Relaxed crystal structures

Y3Zr2Sb3 (P63/mcm), relaxed in r2SCAN+rVV10:
{"group": "P6_3/mcm", "cell": {"a": 8.786, "c": 5.985}, "sites": [["Y", "6g", 0.2518, 0, 0.25], ["Zr", "4d", "1/3", "2/3", 0], ["Sb", "6g", 0.6082, 0, 0.25]]}

YZrSn (P4/nmm), relaxed in r2SCAN+rVV10:
{"group": "P4/nmm", "origin": 2, "cell": {"a": 4.361, "c": 8.206}, "sites": [["Y", "2c", 0.25, 0.25, 0.3407], ["Zr", "2a", 0.75, 0.25, 0], ["Sn", "2c", 0.25, 0.25, 0.7334]]}

YZrGe (P4/nmm), relaxed in r2SCAN+rVV10:
{"group": "P4/nmm", "origin": 2, "cell": {"a": 4.18, "c": 7.895}, "sites": [["Y", "2c", 0.25, 0.25, 0.3479], ["Zr", "2a", 0.75, 0.25, 0], ["Ge", "2c", 0.25, 0.25, 0.7368]]}

Y2ZrPd3Al3 (Amm2), relaxed in r2SCAN+rVV10:
{"group": "Amm2", "cell": {"a": 3.747, "b": 12.567, "c": 7.249}, "sites": [["Y", "4d", 0, 0.2066, 0], ["Zr", "2a", 0, 0, 0.3791], ["Pd", "2a", 0, 0, 0.7884], ["Pd", "4e", 0.5, 0.1599, 0.297], ["Al", "2b", 0.5, 0, 0.0443], ["Al", "4e", 0.5, 0.1192, 0.6647]]}

Y2Zr3Si4 (P21/c), relaxed in r2SCAN+rVV10:
{"group": "P2_1/c", "cell": {"a": 7.31, "b": 7.316, "c": 7.099, "beta": 107.98}, "sites": [["Y", "4e", 0.3072, 0.1725, 0.4252], ["Zr", "2a", 0, 0, 0], ["Zr", "4e", 0.2474, 0.681, 0.2505], ["Si", "4e", 0.0077, 0.1217, 0.6269], ["Si", "4e", 0.4187, 0.5318, 0.628]]}

Y2Zr3Si4 (P41212), relaxed in r2SCAN+rVV10:
{"group": "P4_12_12", "cell": {"a": 7.325, "c": 13.456}, "sites": [["Y", "8b", -0.0048, 0.3474, 0.2133], ["Zr", "8b", 0.0034, 0.8555, 0.1257], ["Zr", "4a", 0.1767, 0.1767, 0], ["Si", "8b", 0.295, 0.0533, 0.1874], ["Si", "8b", 0.3576, 0.2954, 0.3159]]}

Y2Zr3Ge4 (P21/c), relaxed in r2SCAN+rVV10:
{"group": "P2_1/c", "cell": {"a": 7.415, "b": 7.417, "c": 7.205, "beta": 109.39}, "sites": [["Y", "4e", 0.3109, 0.173, 0.4342], ["Zr", "2a", 0, 0, 0], ["Zr", "4e", 0.2474, 0.6759, 0.2514], ["Ge", "4e", 0.0116, 0.1317, 0.6354], ["Ge", "4e", 0.4169, 0.5344, 0.6445]]}

Y2Zr3Ge4 (Pnma), relaxed in r2SCAN+rVV10:
{"group": "Pnma", "cell": {"a": 7.275, "b": 13.958, "c": 7.393}, "sites": [["Y", "8d", 0.5047, 0.0969, 0.1771], ["Zr", "8d", 0.3463, 0.1244, 0.67], ["Zr", "4c", 0.175, 0.25, -0.0032], ["Ge", "4c", 0.8093, 0.25, 0.1374], ["Ge", "4c", 0.548, 0.25, 0.8764], ["Ge", "8d", 0.6847, 0.0418, 0.5383]]}

Y2Zr3Ge4 (Pnma), relaxed in LDA:
{"group": "Pnma", "cell": {"a": 7.139, "b": 13.763, "c": 7.272}, "sites": [["Y", "8d", 0.4977, 0.0961, 0.1768], ["Zr", "8d", 0.3388, 0.125, 0.6714], ["Zr", "4c", 0.1665, 0.25, -0.0024], ["Ge", "4c", 0.8007, 0.25, 0.1377], ["Ge", "4c", 0.5394, 0.25, 0.878], ["Ge", "8d", 0.6746, 0.0418, 0.5369]]}

YZr2Sn (Cmcm), relaxed in r2SCAN+rVV10:
{"group": "Cmcm", "cell": {"a": 4.369, "b": 21.299, "c": 4.376}, "sites": [["Y", "4c", 0, 0.1904, 0.25], ["Zr", "4c", 0, 0.5528, 0.25], ["Zr", "4c", 0, 0.9455, 0.25], ["Sn", "4c", 0, 0.3396, 0.25]]}
